Relaxed point defects in SrBaLi2Sb2 (P-3m1)

Each is one defect in a periodic cell, named by the atoms that it adds and removes. Nearby atoms may have rearranged, and its site needn't be the most stable one. Unless it was free, the lattice is the bulk crystal's, which may come from another functional.

One Sb vacancy (Ba8Li16Sb15Sr8, charge +3), relaxed in r2SCAN:
47
Lattice="-4.8665 -8.4289 0 -9.7329 0 0 0 0 -17.5736" pbc="T T T"
Li -7.545 -7.166 -16.1
Li -11.87 -7.187 -15.816
Li -4.859 -2.486 -15.823
Sb -9.722 -5.566 -15.488
Sb -2.383 -1.422 -15.486
Li -9.712 -2.804 -15.443
Sb -7.347 -1.433 -15.442
Ba -9.663 -8.396 -13.106
Ba -7.381 -4.184 -12.963
Ba -12.015 -4.129 -12.967
Ba -9.745 -0.101 -12.963
Sb -12.168 -7.005 -10.864
Sb -4.848 -2.823 -10.857
Sb -7.282 -7.016 -10.791
Sb -9.712 -2.801 -10.721
Li -4.872 -5.622 -10.624
Li -7.269 -1.388 -10.584
Li -9.728 -5.644 -10.467
Li -2.453 -1.387 -10.471
Sr -4.889 -0.014 -8.754
Sr -14.57 -8.401 -8.722
Sr -7.259 -4.203 -8.722
Sr -2.465 -4.233 -8.719
Li -7.301 -7.027 -6.981
Li -12.149 -7.023 -6.856
Li -9.728 -2.808 -6.859
Li -4.856 -2.799 -6.856
Sb -9.738 -5.634 -6.723
Sb -4.871 -5.621 -6.72
Sb -7.29 -1.397 -6.658
Sb -2.449 -1.401 -6.72
Ba -9.72 -8.418 -4.467
Ba -4.907 -8.385 -4.472
Ba -7.286 -4.267 -4.475
Ba -2.486 -4.244 -4.462
Sb -9.741 -2.815 -2.259
Li -7.298 -1.4 -2.255
Li -9.75 -5.661 -2.109
Li -2.48 -1.394 -2.109
Li -4.89 -5.629 -1.959
Sb -12.217 -7.005 -1.921
Sb -7.267 -7.004 -1.866
Sb -4.875 -2.862 -1.931
Sr -4.921 -0.036 -0.172
Sr -11.947 -4.09 -0.135
Sr -7.511 -4.05 -0.149
Sr -9.695 -0.267 -0.147

One Sb vacancy (Ba8Li16Sb15Sr8, charge +1), loosely relaxed in r2SCAN:
47
Lattice="-4.8665 -8.4289 0 -9.7329 0 0 0 0 -17.5736" pbc="T T T"
Li -12.129 -7.048 -15.709
Li -7.304 -7.028 -15.704
Li -4.868 -2.774 -15.698
Sb -9.735 -5.6 -15.497
Li -9.71 -2.803 -15.539
Sb -7.31 -1.411 -15.502
Sb -2.416 -1.419 -15.489
Ba -9.704 -8.425 -13.161
Ba -12.136 -4.191 -13.104
Ba -7.287 -4.211 -13.116
Ba -9.724 -0.002 -13.116
Sb -12.166 -7.017 -10.852
Sb -4.858 -2.816 -10.856
Sb -7.285 -7.018 -10.846
Sb -9.723 -2.806 -10.846
Li -9.735 -5.639 -10.635
Li -4.877 -5.623 -10.645
Li -7.291 -1.401 -10.646
Li -2.453 -1.396 -10.644
Sr -4.867 -8.425 -8.764
Sr -7.294 -4.215 -8.765
Sr -2.441 -4.215 -8.762
Sr -4.867 -0.004 -8.778
Li -12.155 -7.023 -6.869
Li -7.293 -7.022 -6.889
Li -4.859 -2.804 -6.867
Li -9.723 -2.806 -6.826
Sb -9.741 -5.621 -6.742
Sb -4.871 -5.62 -6.738
Sb -7.303 -1.405 -6.731
Sb -2.44 -1.408 -6.739
Ba -4.873 -8.406 -4.432
Ba -7.284 -4.229 -4.43
Ba -2.46 -4.229 -4.423
Ba -4.869 -0.002 -4.416
Sb -9.731 -2.809 -2.13
Sb -12.173 -7.021 -2.002
Sb -7.285 -7.016 -2.031
Li -9.742 -5.643 -2.004
Li -4.879 -5.625 -1.956
Sb -4.866 -2.821 -2.015
Li -7.296 -1.401 -2.028
Li -2.462 -1.398 -2.008
Sr -12.075 -4.161 -0.059
Sr -7.379 -4.16 -0.063
Sr -9.727 -0.101 -0.062
Sr -4.863 -0.003 -0.023

One Sb vacancy (Ba8Li16Sb15Sr8, charge +2, atomic moments summing to 0.2 μB), loosely relaxed in r2SCAN:
47
Lattice="-4.8665 -8.4289 0 -9.7329 0 0 0 0 -17.5736" pbc="T T T"
Li -7.42 -7.094 -16.009
Li -12.009 -7.108 -15.727
Li -4.859 -2.644 -15.715
Sb -9.728 -5.586 -15.502
Sb -2.399 -1.417 -15.492
Li -9.711 -2.805 -15.441
Sb -7.326 -1.421 -15.44
Ba -9.666 -8.39 -13.135
Ba -7.347 -4.22 -13.053
Ba -12.059 -4.16 -13.04
Ba -9.754 -0.048 -13.047
Sb -12.168 -7.009 -10.865
Sb -4.853 -2.821 -10.863
Sb -7.286 -7.018 -10.778
Sb -9.716 -2.802 -10.81
Li -7.28 -1.393 -10.713
Li -4.876 -5.624 -10.589
Li -9.731 -5.64 -10.536
Li -2.451 -1.391 -10.543
Sr -4.904 -0.023 -8.764
Sr -7.286 -4.174 -8.742
Sr -2.443 -4.218 -8.737
Sr -9.692 -0.009 -8.743
Li -7.297 -7.024 -7.025
Li -12.152 -7.02 -6.844
Li -9.727 -2.808 -6.8
Li -4.855 -2.803 -6.839
Sb -9.74 -5.628 -6.732
Sb -4.871 -5.621 -6.74
Sb -2.444 -1.405 -6.728
Sb -7.294 -1.4 -6.645
Ba -9.706 -8.409 -4.462
Ba -4.911 -8.39 -4.467
Ba -7.293 -4.271 -4.47
Ba -2.468 -4.237 -4.458
Sb -9.738 -2.813 -2.2
Li -7.297 -1.401 -2.223
Sb -12.192 -7.016 -1.981
Li -9.743 -5.657 -2.024
Sb -4.872 -2.837 -1.989
Li -2.473 -1.391 -2.031
Sb -7.276 -7.011 -1.909
Li -4.885 -5.627 -1.94
Sr -12.012 -4.126 -0.087
Sr -7.444 -4.072 -0.098
Sr -9.683 -0.201 -0.098
Sr -4.924 -0.039 -0.081

One Ba vacancy (Ba7Li16Sb16Sr8, charge -2), relaxed in r2SCAN:
47
Lattice="-4.8665 -8.4289 0 -9.7329 0 0 0 0 -17.5736" pbc="T T T"
Sr -9.728 -8.355 -17.524
Sr -7.386 -4.263 -17.52
Sr -12.105 -4.243 -17.526
Sr -0.019 -0.007 -17.488
Li -4.858 -2.807 -15.795
Sb -4.88 -5.559 -15.608
Sb -7.255 -1.443 -15.613
Sb -2.488 -1.432 -15.568
Sb -9.739 -5.621 -15.393
Li -12.303 -7.102 -15.321
Li -7.126 -7.124 -15.291
Li -9.733 -2.616 -15.29
Ba -9.733 -8.423 -13.189
Ba -12.164 -4.215 -13.186
Ba -7.303 -4.218 -13.186
Li -4.866 -5.81 -11.059
Li -7.474 -1.306 -11.071
Li -2.298 -1.324 -11.062
Sb -4.862 -2.809 -10.966
Sb -12.112 -6.997 -10.79
Sb -7.346 -6.986 -10.755
Sb -9.721 -2.869 -10.764
Li -9.742 -5.622 -10.573
Sr -14.588 -8.426 -8.878
Sr -7.221 -4.168 -8.841
Sr -2.488 -4.179 -8.833
Sr -4.864 -0.07 -8.835
Li -12.139 -7.011 -6.968
Li -7.302 -7.01 -7.014
Li -9.72 -2.821 -6.999
Sb -9.738 -5.619 -6.71
Sb -4.869 -5.617 -6.704
Li -4.851 -2.805 -6.732
Sb -7.302 -1.405 -6.703
Sb -2.446 -1.41 -6.7
Ba -4.872 -8.428 -4.398
Ba -7.299 -4.218 -4.398
Ba -2.434 -4.211 -4.405
Ba -4.86 -0.001 -4.405
Sb -12.154 -7.017 -2.084
Sb -7.295 -7.022 -2.095
Li -9.747 -5.623 -2.059
Sb -9.73 -2.809 -2.095
Sb -4.861 -2.807 -2.083
Li -4.879 -5.605 -1.779
Li -7.296 -1.418 -1.771
Li -2.46 -1.415 -1.842

One Sr vacancy (Ba8Li16Sb16Sr7, charge -1, atomic moments summing to 0.4 μB), relaxed in r2SCAN:
47
Lattice="-4.8665 -8.4289 0 -9.7329 0 0 0 0 -17.5736" pbc="T T T"
Li -12.583 -7.255 -16.432
Li -6.92 -7.255 -16.404
Li -9.751 -2.343 -16.417
Li -4.874 -2.807 -15.816
Sb -9.711 -5.605 -15.643
Sb -4.876 -5.567 -15.579
Sb -7.261 -1.427 -15.574
Sb -2.483 -1.425 -15.595
Ba -4.874 -8.426 -13.356
Ba -9.728 -8.372 -13.318
Ba -12.12 -4.231 -13.32
Ba -7.351 -4.24 -13.318
Sb -12.158 -7.016 -10.913
Sb -7.289 -7.016 -10.913
Sb -9.726 -2.799 -10.915
Sb -4.859 -2.8 -10.925
Li -9.744 -5.617 -10.777
Li -4.875 -5.612 -10.839
Li -7.306 -1.405 -10.844
Li -2.447 -1.405 -10.83
Sr -9.734 -8.424 -8.789
Sr -4.869 -8.424 -8.79
Sr -7.302 -4.209 -8.789
Sr -2.434 -4.209 -8.79
Li -12.156 -7.013 -6.753
Li -4.86 -2.802 -6.805
Li -7.297 -7.014 -6.735
Sb -9.744 -5.617 -6.657
Sb -4.879 -5.619 -6.672
Li -9.727 -2.806 -6.739
Sb -7.314 -1.401 -6.672
Sb -2.446 -1.403 -6.669
Ba -7.249 -4.179 -4.27
Ba -2.484 -4.188 -4.269
Ba -4.873 -0.05 -4.27
Ba -4.861 -8.421 -4.231
Sb -12.122 -6.997 -1.986
Sb -7.343 -6.991 -2.008
Sb -9.726 -2.854 -2.001
Sb -4.886 -2.81 -1.929
Li -9.73 -5.614 -1.77
Li -4.852 -6.07 -1.168
Li -7.681 -1.167 -1.177
Li -2.026 -1.169 -1.158
Sr -9.734 -8.423 -0.003
Sr -7.302 -4.21 -0.004
Sr -2.433 -4.21 -0.003

One interstitial Sb atom (Ba8Li16Sb17Sr8, charge +1), relaxed in r2SCAN:
49
Lattice="-4.8665 -8.4289 0 -9.7329 0 0 0 0 -17.5736" pbc="T T T"
Sr -12.257 -4.387 -17.57
Li -4.823 -2.136 -17.384
Li -9.721 -2.798 -16.015
Sb -7.162 -1.476 -15.752
Sb -2.357 -1.197 -15.652
Sb -5.079 -6.137 -15.331
Sb -9.823 -5.505 -15.263
Sb -4.777 -3.233 -15.196
Li -12.127 -7.07 -15.126
Li -7.514 -7.027 -15.114
Ba -12.122 -4.154 -12.957
Ba -7.297 -4.22 -12.988
Ba -9.782 -0.316 -13.004
Ba -4.827 -0.322 -13.032
Sb -7.303 -7.156 -10.876
Sb -12.168 -7.15 -10.943
Li -9.74 -5.747 -10.878
Li -4.884 -5.737 -10.821
Sb -9.732 -2.933 -10.622
Sb -4.873 -2.934 -10.563
Li -7.313 -1.532 -10.263
Li -2.451 -1.53 -10.175
Sr -9.757 -8.366 -8.719
Sr -4.86 -8.364 -8.718
Sr -12.172 -4.485 -8.723
Sr -7.309 -4.467 -8.721
Li -9.733 -2.863 -7.211
Li -4.862 -2.868 -7.215
Sb -2.437 -1.466 -6.851
Sb -7.314 -1.461 -6.83
Li -12.17 -7.103 -6.554
Li -7.288 -7.108 -6.607
Sb -9.745 -5.688 -6.614
Sb -4.874 -5.693 -6.596
Ba -7.33 -4.126 -4.476
Ba -2.41 -4.126 -4.49
Ba -9.74 -0.226 -4.425
Ba -4.879 -0.163 -4.449
Li -4.88 -5.691 -2.427
Li -9.763 -5.574 -2.424
Sb -7.316 -7.042 -2.252
Sb -12.168 -7.037 -2.203
Sb -4.857 -2.917 -2.232
Sb -9.733 -2.866 -1.922
Li -7.237 -1.455 -1.692
Li -2.506 -1.442 -1.746
Sr -4.893 -8.33 -0.2
Sr -9.714 -7.772 -0.017
Sr -7.205 -4.446 -0.016

One interstitial Sb atom (Ba8Li16Sb17Sr8, charge +3), relaxed in r2SCAN:
49
Lattice="-4.8665 -8.4289 0 -9.7329 0 0 0 0 -17.5736" pbc="T T T"
Li -12.166 -7.008 -17.063
Li -7.292 -7.083 -15.662
Sb -9.752 -5.632 -15.569
Sb -4.821 -5.698 -15.541
Li -9.762 -2.809 -15.54
Sb -7.341 -1.401 -15.492
Sb -2.443 -1.422 -15.397
Li -4.812 -2.803 -15.282
Sb -12.161 -7.048 -14.442
Ba -7.367 -4.286 -12.958
Ba -2.333 -4.038 -12.867
Ba -0.2 -0.124 -12.886
Ba -4.632 -0.025 -12.877
Sb -12.166 -7.038 -10.807
Sb -4.878 -2.834 -10.839
Sb -9.709 -2.825 -10.654
Li -7.317 -1.427 -10.695
Sb -7.288 -7.024 -10.629
Li -4.884 -5.644 -10.627
Li -9.726 -5.632 -10.226
Li -2.431 -1.415 -10.146
Sr -14.511 -8.412 -8.666
Sr -2.536 -4.269 -8.672
Sr -7.209 -4.158 -8.676
Sr -4.97 -0.092 -8.672
Li -7.306 -7.044 -7.095
Li -9.738 -2.832 -7.015
Sb -9.752 -5.647 -6.83
Sb -2.447 -1.426 -6.782
Li -12.154 -7.036 -6.726
Sb -4.87 -5.644 -6.651
Li -4.854 -2.822 -6.628
Sb -7.307 -1.419 -6.608
Ba -9.701 -8.38 -4.432
Ba -7.373 -4.295 -4.426
Ba -12.115 -4.248 -4.427
Ba -0.046 -0.022 -4.441
Li -2.443 -1.422 -2.266
Sb -4.858 -2.83 -2.159
Sb -12.162 -7.055 -2.1
Sb -9.73 -2.841 -2.069
Li -7.313 -1.399 -2.137
Sb -7.302 -7.036 -1.998
Li -4.839 -5.669 -2.025
Li -9.782 -5.668 -1.826
Sr -7.243 -4.172 -0.187
Sr -2.469 -3.982 -0.068
Sr -4.714 -0.189 -0.072
Sr -0.155 -0.152 -0.07

One interstitial Sb atom (Ba8Li16Sb17Sr8, charge -1), loosely relaxed in r2SCAN:
49
Lattice="-4.8665 -8.4289 0 -9.7329 0 0 0 0 -17.5736" pbc="T T T"
Sb -7.092 -1.532 -16.449
Li -4.751 -2.865 -16.252
Li -7.282 -7.014 -15.768
Sb -4.865 -5.63 -15.683
Sb -2.422 -1.404 -15.576
Li -12.203 -7.214 -15.372
Sb -9.714 -5.618 -15.394
Li -9.59 -2.639 -15.325
Sb -7.717 -1.116 -13.833
Ba -7.207 -4.283 -13.129
Ba -2.533 -4.168 -13.15
Ba -4.709 -0.034 -13.107
Ba -5.447 -8.002 -13.025
Li -7.381 -1.366 -11.052
Li -9.851 -5.57 -10.83
Sb -9.849 -2.769 -10.782
Sb -12.262 -6.934 -10.733
Sb -4.9 -2.789 -10.659
Sb -7.45 -6.926 -10.481
Li -2.538 -1.383 -10.3
Li -4.949 -5.544 -10.196
Sr -9.943 -8.346 -8.762
Sr -7.498 -4.057 -8.762
Sr -9.679 -0.054 -8.764
Sr -12.087 -4.226 -8.706
Li -7.348 -6.988 -7.182
Li -4.882 -2.793 -7.227
Li -12.215 -6.977 -6.771
Sb -4.926 -5.593 -6.826
Sb -2.49 -1.37 -6.78
Li -9.789 -2.776 -6.654
Sb -7.351 -1.382 -6.668
Sb -9.775 -5.6 -6.542
Ba -4.923 -8.367 -4.458
Ba -7.199 -4.183 -4.468
Ba -2.605 -4.153 -4.462
Ba -4.877 -0.093 -4.471
Li -9.785 -5.606 -2.56
Sb -9.768 -2.814 -2.281
Sb -12.172 -6.991 -2.23
Sb -7.289 -7.034 -2.191
Sb -4.861 -2.811 -2.025
Li -2.463 -1.45 -1.974
Li -7.329 -1.4 -1.923
Li -4.845 -5.597 -1.794
Sr -9.652 -8.207 -0.169
Sr -7.484 -4.394 -0.179
Sr -0.032 -0.032 -0.087
Sr -11.961 -4.307 -0.03

One interstitial Sb atom (Ba8Li16Sb17Sr8, charge -3), loosely relaxed in r2SCAN:
49
Lattice="-4.8665 -8.4289 0 -9.7329 0 0 0 0 -17.5736" pbc="T T T"
Sr -2.481 -4.188 -17.548
Sb -7.342 -1.38 -16.885
Li -12.174 -7.34 -15.456
Sb -9.777 -5.599 -15.501
Sb -4.929 -5.597 -15.531
Li -5.195 -2.594 -15.453
Sb -2.486 -1.37 -15.507
Li -7.33 -6.991 -15.45
Li -9.468 -2.618 -15.415
Sb -7.297 -1.362 -13.905
Ba -2.513 -4.212 -13.162
Ba -5.127 -8.285 -12.977
Ba -7.36 -4.445 -12.964
Ba -9.55 -8.257 -12.93
Li -7.338 -1.374 -11.079
Sb -9.808 -2.808 -10.713
Sb -4.855 -2.814 -10.658
Sb -12.206 -6.95 -10.628
Sb -7.328 -6.995 -10.438
Li -2.491 -1.407 -10.408
Li -9.807 -5.594 -10.328
Li -4.895 -5.588 -10.287
Sr -7.353 -4.042 -8.751
Sr -9.667 -0.075 -8.756
Sr -2.444 -4.154 -8.707
Sr -4.993 -0.047 -8.746
Li -7.316 -6.989 -7.255
Li -12.196 -6.968 -7.02
Li -4.874 -2.795 -6.923
Sb -9.757 -5.602 -6.782
Sb -4.921 -5.6 -6.794
Li -9.771 -2.789 -6.755
Sb -2.474 -1.361 -6.758
Sb -7.346 -1.378 -6.67
Ba -9.771 -8.39 -4.499
Ba -4.884 -8.36 -4.494
Ba -7.298 -4.2 -4.492
Ba -2.497 -4.21 -4.54
Sb -9.808 -2.803 -2.368
Sb -12.204 -6.953 -2.334
Sb -7.341 -6.996 -2.305
Sb -4.87 -2.799 -2.348
Li -9.842 -5.565 -2.239
Li -2.489 -1.445 -2.232
Li -4.872 -5.568 -2.125
Li -7.353 -1.377 -2.058
Sr -9.635 -8.313 -0.155
Sr -5.083 -8.345 -0.138
Sr -7.388 -4.362 -0.148

One interstitial Sb atom (Ba8Li16Sb17Sr8, charge +2, atomic moments summing to 0.4 μB), relaxed in r2SCAN:
49
Lattice="-4.8665 -8.4289 0 -9.7329 0 0 0 0 -17.5736" pbc="T T T"
Li -4.816 -2.212 -17.338
Li -9.719 -2.84 -16.035
Sb -7.169 -1.499 -15.76
Sb -2.431 -1.298 -15.684
Sb -5.002 -6 -15.365
Sb -9.788 -5.543 -15.299
Li -12.096 -7.056 -15.156
Li -7.459 -7.038 -15.165
Sb -4.819 -3.13 -14.994
Ba -9.775 -0.27 -12.995
Ba -4.845 -0.227 -12.969
Ba -12.078 -4.177 -12.92
Ba -7.366 -4.214 -12.942
Sb -12.185 -7.141 -10.94
Sb -7.304 -7.14 -10.895
Li -9.753 -5.738 -10.783
Li -4.889 -5.717 -10.839
Sb -9.736 -2.919 -10.614
Sb -4.876 -2.923 -10.584
Li -7.314 -1.524 -10.219
Li -2.457 -1.526 -10.157
Sr -9.751 -8.366 -8.706
Sr -4.87 -8.34 -8.708
Sr -12.195 -4.477 -8.702
Sr -7.293 -4.469 -8.699
Li -9.733 -2.86 -7.231
Li -4.865 -2.863 -7.195
Sb -2.437 -1.462 -6.861
Sb -7.315 -1.459 -6.847
Li -12.166 -7.099 -6.561
Li -7.289 -7.102 -6.571
Sb -9.741 -5.684 -6.616
Sb -4.872 -5.688 -6.577
Ba -7.324 -4.13 -4.495
Ba -2.421 -4.13 -4.504
Ba -4.883 -0.174 -4.463
Ba -9.742 -0.221 -4.448
Li -9.756 -5.602 -2.475
Li -4.878 -5.69 -2.447
Sb -7.305 -7.057 -2.265
Sb -12.169 -7.056 -2.216
Sb -4.855 -2.918 -2.188
Sb -9.735 -2.878 -1.91
Li -2.504 -1.455 -1.78
Li -7.237 -1.47 -1.711
Sr -4.888 -8.33 -0.244
Sr -9.716 -7.828 -0.072
Sr -7.281 -4.472 -0.076
Sr -12.186 -4.433 -0.062

One interstitial Sb atom (Ba8Li16Sb17Sr8, charge -2, atomic moments summing to 0.3 μB), loosely relaxed in r2SCAN:
49
Lattice="-4.8665 -8.4289 0 -9.7329 0 0 0 0 -17.5736" pbc="T T T"
Sr -2.48 -4.182 -17.57
Sb -7.346 -1.378 -16.766
Sb -4.913 -5.593 -15.553
Li -12.182 -7.256 -15.468
Sb -9.787 -5.588 -15.533
Li -5.122 -2.637 -15.457
Sb -2.483 -1.384 -15.523
Li -7.327 -6.99 -15.426
Li -9.541 -2.654 -15.434
Sb -7.305 -1.367 -13.991
Ba -2.502 -4.206 -13.157
Ba -5.172 -8.259 -12.989
Ba -9.497 -8.227 -12.976
Ba -7.359 -4.494 -12.983
Li -7.344 -1.378 -11.107
Sb -12.202 -6.954 -10.684
Sb -9.798 -2.803 -10.73
Sb -4.859 -2.809 -10.713
Sb -7.329 -6.996 -10.42
Li -2.485 -1.406 -10.399
Li -9.804 -5.591 -10.321
Li -4.891 -5.587 -10.315
Sr -7.338 -4.039 -8.761
Sr -9.658 -0.064 -8.762
Sr -5.006 -0.056 -8.756
Sr -2.455 -4.16 -8.723
Li -7.322 -6.991 -7.258
Li -12.191 -6.969 -6.988
Li -4.872 -2.793 -6.895
Sb -9.76 -5.601 -6.789
Sb -4.914 -5.597 -6.796
Li -9.772 -2.789 -6.823
Sb -2.476 -1.365 -6.761
Sb -7.343 -1.378 -6.668
Ba -9.778 -8.396 -4.489
Ba -4.892 -8.387 -4.483
Ba -7.327 -4.191 -4.481
Ba -2.474 -4.203 -4.509
Sb -12.208 -6.961 -2.279
Sb -7.344 -6.997 -2.291
Sb -9.805 -2.799 -2.313
Sb -4.879 -2.799 -2.293
Li -9.848 -5.565 -2.194
Li -2.493 -1.446 -2.219
Li -4.874 -5.567 -2.13
Li -7.355 -1.383 -2.018
Sr -9.602 -8.302 -0.141
Sr -5.111 -8.329 -0.139
Sr -7.379 -4.395 -0.139

One interstitial Ba atom (Ba9Li16Sb16Sr8, charge +2), loosely relaxed in r2SCAN:
49
Lattice="-4.8665 -8.4289 0 -9.7329 0 0 0 0 -17.5736" pbc="T T T"
Li -12.211 -7.047 -17.02
Li -7.285 -7.026 -15.657
Sb -4.905 -5.644 -15.709
Sb -7.328 -1.469 -15.687
Sb -9.686 -5.601 -15.611
Li -9.708 -2.828 -15.62
Li -4.867 -2.834 -15.62
Sb -2.448 -1.427 -15.415
Ba -12.177 -7.057 -14.142
Ba -7.27 -4.227 -13.164
Ba -2.374 -3.909 -12.919
Ba -0.296 -0.187 -12.928
Ba -4.546 -0.135 -12.916
Sb -12.165 -7.039 -10.808
Sb -4.868 -2.822 -10.761
Sb -7.28 -7.022 -10.69
Sb -9.709 -2.825 -10.7
Li -7.304 -1.432 -10.658
Li -4.878 -5.625 -10.628
Li -9.72 -5.628 -10.523
Li -2.434 -1.421 -10.03
Sr -7.276 -4.206 -8.669
Sr -14.506 -8.396 -8.643
Sr -12.198 -4.32 -8.643
Sr -4.969 0 -8.643
Li -7.295 -7.04 -6.892
Li -9.734 -2.822 -6.859
Li -4.851 -2.821 -6.768
Sb -2.441 -1.418 -6.804
Sb -9.742 -5.639 -6.726
Sb -4.875 -5.637 -6.665
Sb -7.305 -1.426 -6.656
Li -12.157 -7.036 -6.639
Ba -9.745 -8.426 -4.399
Ba -12.162 -4.257 -4.397
Ba -7.302 -4.241 -4.379
Ba -9.721 -0.002 -4.396
Li -2.455 -1.435 -2.241
Sb -7.309 -7.062 -2.081
Sb -12.16 -7.046 -2.106
Sb -9.749 -2.834 -2.098
Sb -4.856 -2.826 -2.093
Li -9.771 -5.66 -1.89
Li -7.316 -1.402 -1.86
Li -4.851 -5.667 -1.822
Sr -7.305 -4.234 -0.1
Sr -2.429 -4.028 -0.06
Sr -4.706 -0.121 -0.062
Sr -0.199 -0.148 -0.06

One interstitial Ba atom (Ba9Li16Sb16Sr8, charge +1, atomic moments summing to 0.3 μB), relaxed in r2SCAN:
49
Lattice="-4.8665 -8.4289 0 -9.7329 0 0 0 0 -17.5736" pbc="T T T"
Li -12.227 -7.07 -16.976
Sb -4.922 -5.648 -15.82
Li -4.887 -2.843 -15.675
Sb -7.345 -1.456 -15.719
Li -7.298 -7.029 -15.618
Li -9.725 -2.832 -15.563
Sb -9.716 -5.619 -15.539
Sb -2.483 -1.434 -15.437
Ba -12.25 -7.041 -14.078
Ba -7.233 -4.243 -13.161
Ba -2.373 -3.893 -12.92
Ba -0.345 -0.208 -12.933
Ba -4.56 -0.117 -12.919
Li -4.824 -5.651 -10.88
Li -7.293 -1.407 -10.789
Sb -12.101 -7.039 -10.716
Sb -7.268 -7.018 -10.685
Sb -9.689 -2.82 -10.665
Sb -4.852 -2.815 -10.745
Li -9.699 -5.621 -10.512
Li -2.427 -1.418 -10.075
Sr -14.483 -8.376 -8.673
Sr -12.207 -4.313 -8.663
Sr -7.223 -4.199 -8.702
Sr -4.945 -0.016 -8.651
Li -7.283 -7.034 -6.91
Li -9.717 -2.823 -6.917
Li -4.841 -2.815 -6.753
Sb -2.427 -1.417 -6.787
Li -12.139 -7.031 -6.677
Sb -9.726 -5.635 -6.705
Sb -4.863 -5.631 -6.62
Sb -7.296 -1.422 -6.62
Ba -12.166 -4.245 -4.386
Ba -7.298 -4.236 -4.362
Ba -9.727 -0.009 -4.376
Ba -4.874 -0.008 -4.39
Li -2.472 -1.439 -2.213
Sb -7.32 -7.063 -2.095
Sb -12.16 -7.046 -2.085
Sb -9.757 -2.836 -2.104
Sb -4.86 -2.826 -2.09
Li -9.778 -5.663 -1.933
Li -7.316 -1.405 -1.787
Li -4.86 -5.661 -1.724
Sr -7.357 -4.247 -0.078
Sr -0.221 -0.155 -0.053
Sr -2.422 -4.05 -0.041
Sr -4.723 -0.098 -0.041

One interstitial Sr atom (Ba8Li16Sb16Sr9, charge +2), loosely relaxed in r2SCAN:
49
Lattice="-4.8665 -8.4289 0 -9.7329 0 0 0 0 -17.5736" pbc="T T T"
Li -12.187 -7.021 -16.997
Li -7.294 -7.024 -15.685
Sb -4.874 -5.655 -15.612
Sb -9.743 -5.641 -15.562
Li -9.705 -2.843 -15.637
Li -4.865 -2.835 -15.576
Sb -7.317 -1.434 -15.578
Sb -2.443 -1.429 -15.436
Sr -12.172 -7.051 -14.177
Ba -7.284 -4.247 -13.142
Ba -2.369 -3.917 -12.945
Ba -0.293 -0.181 -12.94
Ba -4.545 -0.121 -12.939
Sb -12.167 -7.04 -10.955
Sb -4.867 -2.825 -10.771
Sb -7.284 -7.03 -10.688
Li -4.882 -5.631 -10.702
Sb -9.712 -2.827 -10.696
Li -7.305 -1.435 -10.736
Li -9.721 -5.631 -10.569
Li -2.435 -1.422 -10.029
Sr -14.488 -8.389 -8.667
Sr -12.206 -4.338 -8.665
Sr -7.268 -4.204 -8.683
Sr -4.987 0 -8.666
Li -7.296 -7.046 -6.941
Li -9.738 -2.823 -6.902
Li -4.849 -2.821 -6.771
Sb -2.442 -1.421 -6.809
Sb -9.748 -5.644 -6.723
Sb -4.869 -5.642 -6.657
Li -12.156 -7.039 -6.577
Sb -7.306 -1.424 -6.64
Ba -12.154 -4.223 -4.395
Ba -7.315 -4.249 -4.375
Ba -4.85 -0.005 -4.4
Ba -0.022 -0.023 -4.397
Li -2.452 -1.429 -2.17
Sb -12.163 -7.049 -2.09
Sb -9.74 -2.836 -2.055
Sb -4.859 -2.831 -2.082
Sb -7.306 -7.053 -2.033
Li -9.769 -5.66 -1.851
Li -4.854 -5.666 -1.858
Li -7.315 -1.409 -1.914
Sr -7.292 -4.221 -0.051
Sr -2.444 -4.037 -0.04
Sr -4.729 -0.131 -0.04
Sr -0.162 -0.133 -0.035

One interstitial Sr atom (Ba8Li16Sb16Sr9, charge +1, atomic moments summing to 0.3 μB), relaxed in r2SCAN:
49
Lattice="-4.8665 -8.4289 0 -9.7329 0 0 0 0 -17.5736" pbc="T T T"
Li -12.191 -7.044 -16.964
Sb -4.89 -5.661 -15.712
Li -7.313 -7.032 -15.616
Li -4.879 -2.839 -15.587
Sb -7.334 -1.418 -15.622
Sb -9.778 -5.656 -15.526
Li -9.726 -2.843 -15.548
Sb -2.475 -1.434 -15.45
Sr -12.25 -7.048 -14.122
Ba -7.266 -4.252 -13.132
Ba -2.364 -3.905 -12.939
Ba -0.331 -0.199 -12.947
Ba -4.555 -0.112 -12.938
Sb -12.107 -7.041 -10.875
Li -4.83 -5.645 -10.914
Li -7.292 -1.414 -10.868
Sb -4.848 -2.817 -10.765
Sb -7.266 -7.024 -10.663
Sb -9.697 -2.816 -10.65
Li -9.705 -5.624 -10.544
Li -2.429 -1.419 -10.065
Sr -14.455 -8.371 -8.695
Sr -12.216 -4.336 -8.685
Sr -7.215 -4.19 -8.717
Sr -4.975 -0.019 -8.676
Li -7.286 -7.043 -6.988
Li -9.723 -2.825 -6.975
Li -4.838 -2.817 -6.755
Sb -2.428 -1.421 -6.801
Sb -9.736 -5.642 -6.721
Li -12.143 -7.034 -6.599
Sb -4.861 -5.637 -6.619
Sb -7.297 -1.419 -6.608
Ba -7.316 -4.254 -4.375
Ba -12.149 -4.229 -4.391
Ba -4.846 -0.003 -4.395
Ba -0.021 -0.024 -4.389
Li -2.463 -1.435 -2.16
Sb -12.163 -7.048 -2.085
Sb -9.746 -2.837 -2.056
Sb -4.869 -2.83 -2.082
Sb -7.315 -7.054 -2.042
Li -9.776 -5.662 -1.864
Li -7.319 -1.408 -1.863
Li -4.861 -5.663 -1.782
Sr -7.33 -4.23 -0.024
Sr -2.446 -4.045 -0.02
Sr -4.735 -0.123 -0.025
Sr -0.189 -0.141 -0.019
